Relaxed structures: Cmcm V2B3(111) on Fm-3m Cu(111)

2 cells of V2B3(111) on 15 of Cu(111), with [10-1] along [1-21]; the film is strained by +3.2% and +2.6% in the plane and −0.7% along its normal. The learned potential PET-MAD placed the film on the substrate, for up to three pairs of terminations. DFT then relaxed up to 6 Å on each side of the interface, with the rest of the substrate held and the rest of the film rigid, and the same atoms of each slab alone.

The interface (60 B, 90 Cu and 40 V atoms), relaxed in r2SCAN+rVV10:
190
Lattice="0 4.3716 0 -18.9295 -2.1858 0 0 0 34.56" pbc="T T F"
Cu -17.667 -1.462 6.566
Cu -15.143 -1.462 6.566
Cu -16.405 0.724 6.566
Cu -13.881 0.724 6.566
Cu -11.357 0.724 6.566
Cu -8.833 0.724 6.566
Cu -6.309 0.724 6.566
Cu -3.785 0.724 6.566
Cu -1.261 0.724 6.566
Cu -12.619 2.909 6.566
Cu -10.095 2.909 6.566
Cu -7.571 2.909 6.566
Cu -5.047 2.909 6.566
Cu -2.523 2.909 6.566
Cu 0.001 2.909 6.566
Cu -16.406 -0.734 8.594
Cu -13.882 -0.734 8.594
Cu -11.358 -0.734 8.594
Cu -8.834 -0.734 8.594
Cu -17.668 1.452 8.594
Cu -15.144 1.452 8.594
Cu -12.62 1.452 8.594
Cu -10.096 1.452 8.594
Cu -7.572 1.452 8.594
Cu -5.048 1.452 8.594
Cu -2.524 1.452 8.594
Cu 0 1.452 8.594
Cu -6.31 3.638 8.594
Cu -3.786 3.638 8.594
Cu -1.262 3.638 8.594
Cu -18.925 -2.184 10.626
Cu -17.663 0.002 10.626
Cu -15.139 0.002 10.626
Cu -12.615 0.002 10.626
Cu -10.091 0.002 10.626
Cu -7.567 0.002 10.626
Cu -5.043 0.002 10.626
Cu -2.519 0.002 10.626
Cu -16.401 2.188 10.626
Cu -13.877 2.188 10.626
Cu -11.353 2.188 10.626
Cu -8.829 2.188 10.626
Cu -6.305 2.188 10.626
Cu -3.781 2.188 10.626
Cu -1.257 2.188 10.626
Cu -17.693 -1.4 12.635
Cu -15.133 -1.42 12.635
Cu -16.422 0.807 12.587
Cu -13.868 0.711 12.683
Cu -11.374 0.726 12.682
Cu -8.853 0.714 12.666
Cu -6.294 0.726 12.671
Cu -3.743 0.707 12.704
Cu -1.261 0.727 12.748
Cu -12.64 2.883 12.688
Cu -10.129 2.889 12.653
Cu -7.577 2.904 12.66
Cu -5.015 2.891 12.672
Cu -2.481 2.884 12.736
Cu -0.001 2.945 12.713
Cu -16.394 -0.549 14.536
Cu -15.121 1.518 14.59
Cu -8.924 -0.82 14.655
Cu -11.418 -0.724 14.678
Cu -7.628 1.384 14.687
Cu -4.96 1.362 14.731
Cu -17.627 1.635 14.675
Cu -6.283 3.577 14.654
Cu -3.724 3.553 14.736
Cu -13.865 -0.771 14.812
Cu -18.921 -0.666 14.788
Cu -12.676 1.429 14.825
Cu -10.132 1.415 14.755
Cu -2.513 1.413 14.941
Cu -1.189 3.667 14.881
Cu -16.061 -1.772 16.485
Cu -7.696 -0.292 16.584
Cu -17.544 0.279 16.608
Cu -6.286 1.937 16.572
Cu -14.864 0.367 16.669
Cu -11.356 2.31 16.697
Cu -4.994 -0.331 16.771
Cu -10.15 -0.067 16.78
Cu -2.564 -0.283 16.908
Cu -1.205 2.132 16.936
Cu -12.514 0.18 17.018
Cu -8.875 1.929 17
Cu -18.617 -1.987 17.061
Cu -13.657 2.394 17.547
Cu -3.816 1.791 17.58
B -16.953 -0.76 18.27
B -7.394 2.71 18.275
B -15.252 -0.739 18.422
B -5.684 2.729 18.453
V -6.56 0.514 18.572
V -16.131 1.42 18.558
B -11.554 -0.726 18.702
B -2.115 2.677 18.789
V -10.878 1.454 18.944
V -1.435 0.451 18.998
B -18.046 -1.804 19.145
V -9.197 -0.616 19.105
V -18.704 0.397 19.111
B -8.514 1.583 19.128
B -14.447 2.577 19.54
B -4.939 1.598 19.565
V -13.595 0.389 19.665
B -3.191 1.58 19.718
B -12.672 2.585 19.663
V -4.09 3.781 19.69
V -16.336 -0.677 20.448
B -7.734 0.511 20.361
B -17.229 1.529 20.374
V -6.847 2.699 20.458
B -5.966 0.534 20.583
B -15.457 1.54 20.563
B -2.411 0.505 20.933
B -11.883 1.543 20.887
V -11.194 -0.644 20.952
V -1.724 2.68 21.003
V -0.048 0.473 21.175
V -9.503 1.589 21.159
B -8.818 -0.59 21.254
B -18.299 0.462 21.267
B -5.216 -0.581 21.673
B -14.688 0.455 21.658
V -13.804 2.645 21.739
B -12.936 0.469 21.823
V -4.33 1.612 21.756
B -3.466 3.792 21.849
B -17.456 -0.592 22.427
B -7.991 2.711 22.423
V -7.114 0.528 22.529
V -16.581 1.59 22.526
B -15.71 -0.59 22.609
B -6.241 2.719 22.615
B -12.106 -0.582 22.992
B -2.643 2.717 23.012
V -1.962 0.525 23.098
V -11.432 1.605 23.075
B -18.525 -1.666 23.343
V -9.748 -0.572 23.268
B -9.06 1.613 23.343
V -0.283 2.707 23.268
B -14.949 -1.649 23.736
B -5.485 1.629 23.736
V -14.079 0.538 23.826
V -4.614 3.816 23.826
B -3.727 1.639 23.929
B -13.192 2.731 23.929
B -8.24 0.564 24.506
B -17.705 1.657 24.506
V -16.835 -0.536 24.603
V -7.37 2.743 24.603
B -6.497 0.571 24.695
B -15.961 1.664 24.695
B -2.913 0.575 25.085
B -12.378 1.667 25.085
V -11.667 -0.519 25.182
V -2.202 2.76 25.182
V -0.547 0.583 25.326
V -10.012 1.676 25.326
B -9.287 -0.519 25.434
B -18.752 0.574 25.434
B -5.75 -0.525 25.818
B -15.215 0.568 25.818
V -14.324 -1.589 25.861
V -4.859 1.689 25.861
B -13.442 0.579 26.006
B -3.977 3.858 26.006
V -7.597 0.646 26.648
V -17.062 1.739 26.648
B -17.991 -0.468 26.727
B -8.527 2.811 26.727
B -16.248 -0.451 26.935
B -6.783 2.828 26.935
V -2.489 0.643 27.203
V -11.953 1.736 27.203
B -12.629 -0.459 27.311
V -10.291 -0.419 27.321
B -3.164 2.82 27.311
V -0.826 2.859 27.321
B -0.227 0.634 27.477
B -9.691 1.727 27.477
V -5.083 -0.398 27.827
V -14.547 0.695 27.827
B -15.382 -1.588 27.869
B -5.917 1.691 27.869
B -13.728 -1.583 28.041
B -4.263 1.696 28.041

The strained slab of Cmcm V2B3(111) alone (60 B and 40 V atoms), relaxed in r2SCAN+rVV10:
100
Lattice="0 4.3716 0 -18.9295 -2.1858 0 0 0 23.04" pbc="T T F"
B -16.917 -0.639 6.641
B -7.452 2.64 6.641
B -15.266 -0.631 6.804
B -5.801 2.648 6.804
V -6.635 0.388 6.857
V -16.1 1.481 6.857
B -11.486 -0.661 7.226
B -2.021 2.617 7.226
B -18.027 -1.76 7.337
B -8.562 1.518 7.337
V -1.41 0.388 7.375
V -10.875 1.48 7.375
V -9.225 -0.666 7.488
V -18.69 0.427 7.488
B -4.922 1.514 7.717
B -14.387 2.607 7.717
B -3.187 1.52 7.947
B -12.652 2.613 7.947
V -13.571 0.419 8.024
V -4.106 3.697 8.024
B -7.745 0.478 8.679
B -17.209 1.571 8.679
V -16.335 -0.624 8.832
V -6.87 2.655 8.832
B -5.969 0.497 8.864
B -15.434 1.59 8.864
B -2.423 0.483 9.26
B -11.888 1.576 9.26
V -11.164 -0.624 9.375
V -1.7 2.655 9.375
V -0.036 0.477 9.504
V -9.5 1.57 9.504
B -8.803 -0.611 9.616
B -18.268 0.482 9.616
B -14.682 0.481 9.986
B -5.217 3.759 9.986
V -4.338 1.574 10.079
V -13.803 2.667 10.079
B -12.934 0.485 10.178
B -3.47 3.764 10.178
B -17.448 -0.582 10.776
B -7.984 2.697 10.776
V -7.104 0.511 10.857
V -16.568 1.604 10.857
B -15.7 -0.573 10.957
B -6.235 2.705 10.957
B -12.115 -0.569 11.357
V -1.958 0.517 11.443
V -11.423 1.61 11.443
B -2.65 2.71 11.357
V -9.745 -0.571 11.612
V -0.28 2.707 11.612
B -18.521 -1.666 11.688
B -9.057 1.613 11.688
B -14.946 -1.649 12.08
B -5.482 1.63 12.08
V -14.076 0.538 12.17
V -4.611 3.816 12.17
B -3.724 1.639 12.273
B -13.189 2.732 12.273
V -16.832 -0.536 12.947
B -8.237 0.565 12.85
B -17.702 1.657 12.85
V -7.367 2.743 12.947
B -6.494 0.571 13.039
B -15.958 1.664 13.039
B -2.91 0.575 13.429
B -12.374 1.667 13.429
V -11.664 -0.519 13.527
V -2.199 2.76 13.527
V -0.544 0.583 13.671
V -10.009 1.676 13.671
B -9.284 -0.519 13.778
B -18.749 0.574 13.778
V -14.321 -1.589 14.205
B -5.747 -0.525 14.162
B -15.211 0.568 14.162
V -4.856 1.689 14.205
B -13.439 0.58 14.35
B -3.974 3.858 14.35
V -7.594 0.646 14.992
V -17.059 1.739 14.992
B -17.988 -0.467 15.071
B -8.524 2.811 15.071
B -16.245 -0.451 15.279
B -6.78 2.828 15.279
V -2.485 0.643 15.547
V -11.95 1.736 15.547
B -12.626 -0.459 15.656
V -10.288 -0.419 15.665
B -3.161 2.82 15.656
V -0.823 2.859 15.665
B -0.224 0.634 15.821
B -9.688 1.727 15.821
B -15.379 -1.588 16.213
V -5.08 -0.397 16.171
V -14.544 0.695 16.171
B -5.914 1.691 16.213
B -13.725 -1.583 16.385
B -4.26 1.696 16.385

The interface (60 B, 90 Cu and 40 V atoms), relaxed in r2SCAN+rVV10:
190
Lattice="0 4.3716 0 -18.9295 -2.1858 0 0 0 35.84" pbc="T T F"
Cu -17.667 -1.462 7.115
Cu -15.143 -1.462 7.115
Cu -16.405 0.724 7.115
Cu -13.881 0.724 7.115
Cu -11.357 0.724 7.115
Cu -8.833 0.724 7.115
Cu -6.309 0.724 7.115
Cu -3.785 0.724 7.115
Cu -1.261 0.724 7.115
Cu -12.619 2.909 7.115
Cu -10.095 2.909 7.115
Cu -7.571 2.909 7.115
Cu -5.047 2.909 7.115
Cu -2.523 2.909 7.115
Cu 0.001 2.909 7.115
Cu -16.406 -0.734 9.142
Cu -13.882 -0.734 9.142
Cu -11.358 -0.734 9.142
Cu -8.834 -0.734 9.142
Cu -17.668 1.452 9.142
Cu -15.144 1.452 9.142
Cu -12.62 1.452 9.142
Cu -10.096 1.452 9.142
Cu -7.572 1.452 9.142
Cu -5.048 1.452 9.142
Cu -2.524 1.452 9.142
Cu 0 1.452 9.142
Cu -6.31 3.638 9.142
Cu -3.786 3.638 9.142
Cu -1.262 3.638 9.142
Cu -18.925 -2.184 11.175
Cu -17.663 0.002 11.175
Cu -15.139 0.002 11.175
Cu -12.615 0.002 11.175
Cu -10.091 0.002 11.175
Cu -7.567 0.002 11.175
Cu -5.043 0.002 11.175
Cu -2.519 0.002 11.175
Cu -16.401 2.188 11.175
Cu -13.877 2.188 11.175
Cu -11.353 2.188 11.175
Cu -8.829 2.188 11.175
Cu -6.305 2.188 11.175
Cu -3.781 2.188 11.175
Cu -1.257 2.188 11.175
Cu -3.798 0.79 13.144
Cu -5.077 3.002 13.144
Cu -17.718 -1.498 13.214
Cu -15.155 -1.465 13.204
Cu -16.439 0.708 13.212
Cu -13.874 0.74 13.195
Cu -11.309 0.695 13.233
Cu -6.336 0.776 13.206
Cu -12.572 2.909 13.205
Cu -2.507 2.917 13.206
Cu -8.81 0.697 13.276
Cu -1.268 0.694 13.257
Cu -10.043 2.891 13.287
Cu -7.579 2.935 13.324
Cu -0.014 2.861 13.28
Cu -5.051 1.661 15.097
Cu -3.769 3.764 15.094
Cu -16.512 -0.825 15.192
Cu -13.846 -0.774 15.159
Cu -15.21 1.383 15.218
Cu -12.542 1.395 15.202
Cu -2.545 1.462 15.223
Cu -11.237 -0.819 15.343
Cu -6.28 -0.563 15.3
Cu -17.72 1.42 15.33
Cu -10.019 1.378 15.322
Cu -0.096 1.369 15.42
Cu -7.584 1.478 15.362
Cu -1.261 3.554 15.386
Cu -8.786 -0.744 15.78
Cu -15.236 -0.291 17.095
Cu -4.664 0.47 17.063
Cu -13.863 2.019 17.099
Cu -3.405 2.641 17.134
Cu -12.581 -0.183 17.21
Cu -6.231 2.332 17.2
Cu -17.669 -0.014 17.288
Cu -2.144 0.307 17.342
Cu -11.264 1.831 17.372
Cu -16.353 1.96 17.499
Cu -8.861 1.797 17.601
Cu -18.74 -2.104 17.663
Cu -7.233 0.05 17.669
Cu -0.988 2.341 18.229
Cu -10.063 -0.463 18.274
B -14.926 -1.723 18.878
B -5.525 1.366 18.871
V -14.245 0.453 19.103
B -11.979 0.465 19.146
V -4.918 3.541 19.076
B -2.655 3.553 19.103
V -3.332 1.368 19.23
V -12.693 2.628 19.22
B -17.848 1.452 19.407
B -8.408 0.454 19.469
V -16.908 -0.692 19.704
B -6.677 0.353 19.738
B -16.101 1.521 19.688
V -7.46 2.563 19.739
B -1.725 2.532 20.235
B -11.142 -0.649 20.26
B -9.391 -0.658 20.415
V -0.859 0.34 20.377
B -18.877 0.382 20.367
V -10.295 1.521 20.395
B -15.323 0.463 20.953
V -5.156 1.47 21.028
V -14.592 2.647 21.031
B -5.866 3.677 20.973
V -12.923 0.461 21.184
V -3.478 3.648 21.179
B -2.767 1.488 21.275
B -12.212 2.663 21.285
B -18.136 -0.67 21.583
B -8.666 2.633 21.619
V -7.806 0.428 21.735
V -17.268 1.531 21.71
B -16.384 -0.645 21.836
B -6.924 2.604 21.86
B -1.949 0.414 22.376
B -11.407 1.56 22.387
V -10.523 -0.622 22.467
B -0.199 0.434 22.543
V -1.065 2.613 22.455
B -9.662 1.553 22.561
B -15.56 -1.707 23.014
B -6.088 1.551 23.023
V -14.864 0.473 23.101
V -5.4 3.729 23.105
B -12.498 0.487 23.337
V -3.723 1.538 23.259
V -13.191 2.659 23.257
B -3.04 3.736 23.332
B -8.917 0.479 23.73
B -18.382 1.571 23.73
V -17.509 -0.608 23.827
V -8.044 2.67 23.827
B -7.159 0.482 23.924
B -16.624 1.575 23.924
B -11.679 -0.6 24.46
B -2.214 2.679 24.46
B -9.925 -0.591 24.65
V -1.327 0.489 24.552
V -10.792 1.582 24.552
B -0.46 2.687 24.65
B -6.345 -0.573 25.086
B -15.81 0.52 25.086
V -15.117 -1.669 25.179
V -5.652 1.61 25.179
V -13.449 0.517 25.346
V -3.984 3.796 25.346
B -3.284 1.618 25.406
B -12.749 2.711 25.406
B -18.627 -0.558 25.797
B -9.162 2.72 25.797
V -8.303 0.539 25.877
V -17.768 1.632 25.877
B -16.871 -0.555 26.024
B -7.406 2.724 26.024
B -2.466 0.531 26.539
B -11.931 1.624 26.539
V -11.035 -0.542 26.584
V -1.57 2.737 26.584
B -0.703 0.54 26.73
B -10.168 1.633 26.73
V -5.939 -0.482 27.208
V -15.404 0.611 27.208
B -16.067 -1.588 27.307
B -6.603 1.691 27.307
V -4.169 1.694 27.378
V -13.634 2.787 27.378
B -13.027 0.595 27.627
B -3.562 3.874 27.627
V -18.086 -0.451 27.878
V -8.621 2.827 27.878
B -7.677 0.555 28.042
B -17.142 1.648 28.042
B -9.375 0.62 28.09
B -18.84 1.713 28.09
B -12.102 -0.526 28.577
V -1.79 0.665 28.555
V -11.255 1.758 28.555
B -2.637 2.752 28.577
B -10.451 -0.527 28.771
B -0.986 2.751 28.771

The strained slab of Cmcm V2B3(111) alone (60 B and 40 V atoms), relaxed in r2SCAN+rVV10:
100
Lattice="0 4.3716 0 -18.9295 -2.1858 0 0 0 23.04" pbc="T T F"
B -5.487 1.485 6.572
B -14.951 2.578 6.572
V -14.327 0.339 6.716
V -4.863 3.618 6.716
B -12.126 0.376 6.856
V -3.307 1.425 6.864
V -12.771 2.518 6.864
B -2.661 3.655 6.856
B -8.372 0.435 7.295
B -6.673 0.384 7.266
B -17.837 1.528 7.295
B -16.138 1.476 7.266
V -16.905 -0.714 7.457
V -7.44 2.564 7.457
B -11.159 -0.729 7.823
B -1.694 2.55 7.823
B -9.41 -0.714 7.997
B -18.875 0.379 7.997
V -0.83 0.357 8.101
V -10.295 1.45 8.101
B -5.848 -0.661 8.628
B -15.313 0.432 8.628
V -5.129 1.509 8.723
V -14.594 2.602 8.723
V -12.959 0.404 8.88
B -2.754 1.52 8.934
B -12.219 2.613 8.934
V -3.494 3.683 8.88
B -18.125 -0.654 9.293
B -8.66 2.625 9.293
V -7.763 0.426 9.465
V -17.227 1.519 9.465
B -16.37 -0.658 9.553
B -6.905 2.62 9.553
V -10.541 -0.659 10.149
B -1.948 0.429 10.06
B -11.412 1.522 10.06
V -1.076 2.62 10.149
B -0.194 0.434 10.236
B -9.659 1.527 10.236
B -15.546 -1.717 10.717
B -6.082 1.562 10.717
V -14.854 0.455 10.794
V -5.389 3.733 10.794
V -3.722 1.546 10.948
V -13.187 2.638 10.948
B -12.494 0.468 11.026
B -3.029 3.747 11.026
B -8.912 0.472 11.423
B -18.377 1.565 11.423
V -17.505 -0.614 11.521
V -8.04 2.664 11.521
B -7.155 0.476 11.618
B -16.619 1.569 11.618
B -11.674 -0.606 12.153
V -1.322 0.483 12.245
V -10.787 1.576 12.245
B -2.209 2.673 12.153
B -9.92 -0.598 12.343
B -0.455 2.681 12.343
B -6.34 -0.579 12.78
B -15.805 0.514 12.78
V -15.112 -1.675 12.872
V -5.647 1.604 12.872
V -13.444 0.511 13.04
V -3.979 3.79 13.04
B -3.279 1.612 13.099
B -12.744 2.705 13.099
B -18.622 -0.564 13.491
B -9.158 2.714 13.491
V -8.298 0.533 13.57
V -17.763 1.626 13.57
B -16.866 -0.561 13.718
B -7.402 2.718 13.718
B -2.461 0.525 14.232
B -11.926 1.618 14.232
V -11.03 -0.548 14.277
V -1.566 2.731 14.277
B -0.699 0.534 14.423
B -10.163 1.627 14.423
V -5.934 -0.488 14.901
V -15.399 0.605 14.901
B -16.062 -1.594 15
B -6.598 1.685 15
V -4.165 1.688 15.071
V -13.629 2.781 15.071
B -13.022 0.589 15.321
B -3.557 3.868 15.321
V -18.081 -0.457 15.571
V -8.616 2.821 15.571
B -7.673 0.549 15.735
B -17.137 1.642 15.735
B -9.37 0.614 15.784
B -18.835 1.707 15.784
V -1.785 0.659 16.248
V -11.25 1.752 16.248
B -12.097 -0.533 16.27
B -2.633 2.746 16.27
B -10.446 -0.533 16.464
B -0.981 2.745 16.464

The interface (60 B, 90 Cu and 40 V atoms), relaxed in r2SCAN+rVV10:
190
Lattice="0 4.3716 0 -18.9295 -2.1858 0 0 0 34.56" pbc="T T F"
Cu -17.667 -1.462 6.551
Cu -15.143 -1.462 6.551
Cu -16.405 0.724 6.551
Cu -13.881 0.724 6.551
Cu -11.357 0.724 6.551
Cu -8.833 0.724 6.551
Cu -6.309 0.724 6.551
Cu -3.785 0.724 6.551
Cu -1.261 0.724 6.551
Cu -12.619 2.909 6.551
Cu -10.095 2.909 6.551
Cu -7.571 2.909 6.551
Cu -5.047 2.909 6.551
Cu -2.523 2.909 6.551
Cu 0.001 2.909 6.551
Cu -16.406 -0.734 8.578
Cu -13.882 -0.734 8.578
Cu -11.358 -0.734 8.578
Cu -8.834 -0.734 8.578
Cu -17.668 1.452 8.578
Cu -15.144 1.452 8.578
Cu -12.62 1.452 8.578
Cu -10.096 1.452 8.578
Cu -7.572 1.452 8.578
Cu -5.048 1.452 8.578
Cu -2.524 1.452 8.578
Cu 0 1.452 8.578
Cu -6.31 3.638 8.578
Cu -3.786 3.638 8.578
Cu -1.262 3.638 8.578
Cu -18.925 -2.184 10.611
Cu -17.663 0.002 10.611
Cu -15.139 0.002 10.611
Cu -12.615 0.002 10.611
Cu -10.091 0.002 10.611
Cu -7.567 0.002 10.611
Cu -5.043 0.002 10.611
Cu -2.519 0.002 10.611
Cu -16.401 2.188 10.611
Cu -13.877 2.188 10.611
Cu -11.353 2.188 10.611
Cu -8.829 2.188 10.611
Cu -6.305 2.188 10.611
Cu -3.781 2.188 10.611
Cu -1.257 2.188 10.611
Cu -17.714 -1.405 12.587
Cu -15.137 -1.433 12.62
Cu -8.868 0.739 12.623
Cu -6.287 0.743 12.623
Cu -16.419 0.82 12.566
Cu -10.152 2.909 12.622
Cu -7.567 2.929 12.613
Cu -4.982 2.887 12.646
Cu -13.858 0.706 12.701
Cu -11.399 0.707 12.715
Cu -3.732 0.675 12.688
Cu -12.636 2.866 12.723
Cu -0.009 2.931 12.719
Cu -1.269 0.684 12.758
Cu -2.465 2.856 12.753
Cu -16.463 -0.553 14.463
Cu -8.905 -0.782 14.566
Cu -7.625 1.427 14.598
Cu -15.128 1.463 14.614
Cu -17.633 1.658 14.636
Cu -6.223 3.607 14.576
Cu -4.937 1.357 14.675
Cu -10.169 1.492 14.689
Cu -13.918 -0.801 14.767
Cu -11.451 -0.745 14.776
Cu -0.049 1.498 14.758
Cu -3.66 3.524 14.78
Cu -2.517 1.36 14.932
Cu -12.659 1.409 15.108
Cu -1.193 3.635 15.132
Cu -15.894 -1.59 16.427
Cu -7.601 -0.207 16.451
Cu -17.618 0.274 16.515
Cu -6.265 2.016 16.461
Cu -10.008 0.043 16.58
Cu -4.87 -0.281 16.74
Cu -14.43 0.496 16.735
Cu -8.783 2.047 16.817
Cu -18.53 -1.981 16.978
Cu -1.365 1.869 17.024
Cu -11.182 2.398 16.976
Cu -3.886 1.848 17.425
Cu -13.559 2.608 17.481
Cu -2.38 4.009 17.573
Cu -12.079 0.304 17.706
B -16.931 -0.656 18.159
B -7.391 2.807 18.166
B -15.244 -0.642 18.314
B -5.691 2.794 18.336
V -6.568 0.597 18.449
V -16.141 1.494 18.424
B -10.199 1.578 18.718
B -0.762 0.55 18.779
B -17.967 -1.71 19.038
V -9.25 -0.563 19.003
V -18.731 0.488 19.027
B -8.46 1.652 18.991
B -4.849 1.687 19.418
B -14.391 2.67 19.431
V -13.758 0.495 19.54
V -4.22 3.883 19.54
B -11.279 0.514 19.67
V -2.494 1.639 19.67
V -11.985 2.664 19.653
B -1.821 3.83 19.677
B -7.722 0.599 20.237
V -16.323 -0.586 20.327
B -17.209 1.629 20.255
V -6.827 2.785 20.329
B -5.95 0.614 20.447
B -15.451 1.626 20.436
B -10.495 -0.545 20.874
B -1.031 2.759 20.9
V -0.165 0.555 21.022
V -9.622 1.655 21.003
B -8.739 -0.516 21.125
B -18.217 0.548 21.148
B -5.131 -0.486 21.541
B -14.612 0.558 21.542
V -4.445 1.711 21.617
V -13.932 2.756 21.603
V -12.235 0.566 21.742
B -2.092 1.686 21.833
B -11.561 2.758 21.819
V -2.764 3.874 21.75
B -17.447 -0.503 22.297
B -7.98 2.795 22.289
V -7.106 0.613 22.396
V -16.578 1.68 22.4
B -15.7 -0.498 22.48
B -6.229 2.808 22.48
B -1.27 0.617 23.009
B -10.736 1.702 22.998
V -9.857 -0.491 23.115
V -0.393 2.787 23.115
B -18.449 -1.577 23.211
B -8.984 1.702 23.211
B -14.879 -1.559 23.605
B -5.414 1.719 23.605
V -4.717 -0.46 23.681
V -14.181 0.633 23.681
B -11.809 0.631 23.935
V -3.042 1.726 23.853
V -12.507 2.819 23.853
B -2.344 3.91 23.935
B -8.235 0.649 24.376
B -17.699 1.742 24.376
V -16.827 -0.444 24.464
V -7.362 2.834 24.464
B -6.487 0.661 24.559
B -15.952 1.753 24.559
B -10.985 -0.433 25.086
B -1.52 2.845 25.086
V -0.651 0.662 25.169
V -10.115 1.755 25.169
B -9.23 -0.436 25.32
B -18.695 0.657 25.32
V -14.403 -1.5 25.74
B -5.686 -0.425 25.687
B -15.151 0.668 25.687
V -4.939 1.779 25.74
V -12.771 0.684 25.908
V -3.306 3.963 25.908
B -2.576 1.765 26.015
B -12.041 2.858 26.015
V -7.612 0.739 26.511
V -17.076 1.832 26.511
B -17.962 -0.371 26.612
B -8.497 2.908 26.612
B -16.206 -0.377 26.78
B -6.741 2.902 26.78
V -10.432 -0.35 27.168
V -0.967 2.929 27.168
B -0.048 0.659 27.339
B -9.513 1.752 27.339
B -1.749 0.709 27.36
B -11.214 1.802 27.36
V -5.124 -0.338 27.742
V -14.589 0.755 27.742
B -15.248 -1.466 27.76
B -5.783 1.812 27.76
V -13.028 -1.43 27.906
V -3.564 1.849 27.906
B -12.389 0.709 28.062
B -2.924 3.988 28.062

The strained slab of Cmcm V2B3(111) alone (60 B and 40 V atoms), relaxed in r2SCAN+rVV10:
100
Lattice="0 4.3716 0 -18.9295 -2.1858 0 0 0 23.04" pbc="T T F"
B -16.887 -0.571 6.561
B -7.422 2.708 6.561
B -15.243 -0.573 6.749
B -5.778 2.706 6.749
V -6.623 0.471 6.789
V -16.088 1.564 6.789
B -17.984 -1.713 7.194
B -8.519 1.566 7.194
B -0.744 0.52 7.295
B -10.209 1.613 7.295
V -9.261 -0.621 7.447
V -18.726 0.472 7.447
B -4.838 1.597 7.672
B -14.302 2.69 7.672
V -13.717 0.514 7.959
B -11.298 0.496 8.01
V -4.253 3.792 7.959
B -1.833 3.774 8.01
V -2.506 1.583 8.122
V -11.971 2.676 8.122
B -7.731 0.564 8.6
B -17.195 1.657 8.6
V -16.314 -0.539 8.754
B -5.96 0.565 8.801
B -15.425 1.657 8.801
V -6.849 2.739 8.754
B -10.492 -0.539 9.299
B -1.027 2.74 9.299
B -8.734 -0.535 9.539
V -0.14 0.541 9.46
B -18.199 0.558 9.539
V -9.604 1.634 9.46
B -5.154 -0.521 9.939
B -14.619 0.572 9.939
V -4.452 1.666 9.997
V -13.916 2.759 9.997
V -12.239 0.577 10.155
V -2.774 3.855 10.155
B -2.077 1.67 10.254
B -11.541 2.763 10.254
B -17.441 -0.501 10.701
B -7.976 2.778 10.701
V -7.106 0.592 10.782
V -16.57 1.685 10.782
B -15.692 -0.494 10.886
B -6.227 2.784 10.886
B -1.264 0.602 11.416
B -10.729 1.695 11.416
V -9.851 -0.501 11.52
V -0.386 2.777 11.52
B -18.442 -1.587 11.616
B -8.977 1.692 11.616
B -14.872 -1.569 12.01
B -5.407 1.709 12.01
V -4.71 -0.469 12.087
V -14.175 0.623 12.087
B -11.802 0.621 12.341
V -3.035 1.716 12.259
V -12.5 2.809 12.259
B -2.337 3.9 12.341
B -8.228 0.639 12.781
B -17.692 1.732 12.781
V -16.82 -0.454 12.869
V -7.355 2.824 12.869
B -6.48 0.65 12.964
B -15.945 1.743 12.964
B -10.978 -0.443 13.492
B -1.513 2.835 13.492
V -0.644 0.652 13.575
V -10.108 1.745 13.575
B -9.223 -0.446 13.726
B -18.688 0.647 13.726
V -14.397 -1.51 14.145
B -5.679 -0.435 14.093
B -15.144 0.657 14.093
V -4.932 1.769 14.145
V -12.764 0.674 14.314
V -3.299 3.953 14.314
B -2.569 1.755 14.42
B -12.034 2.848 14.42
V -7.605 0.73 14.917
V -17.069 1.822 14.917
B -17.955 -0.381 15.018
B -8.49 2.898 15.018
B -16.198 -0.387 15.185
B -6.734 2.892 15.185
V -10.425 -0.36 15.574
V -0.96 2.919 15.574
B -0.041 0.649 15.745
B -9.506 1.742 15.745
B -1.742 0.699 15.765
B -11.207 1.792 15.765
V -5.117 -0.347 16.147
V -14.582 0.745 16.147
B -15.241 -1.476 16.166
B -5.776 1.802 16.166
V -13.021 -1.44 16.312
V -3.557 1.839 16.312
B -12.382 0.7 16.468
B -2.917 3.978 16.468
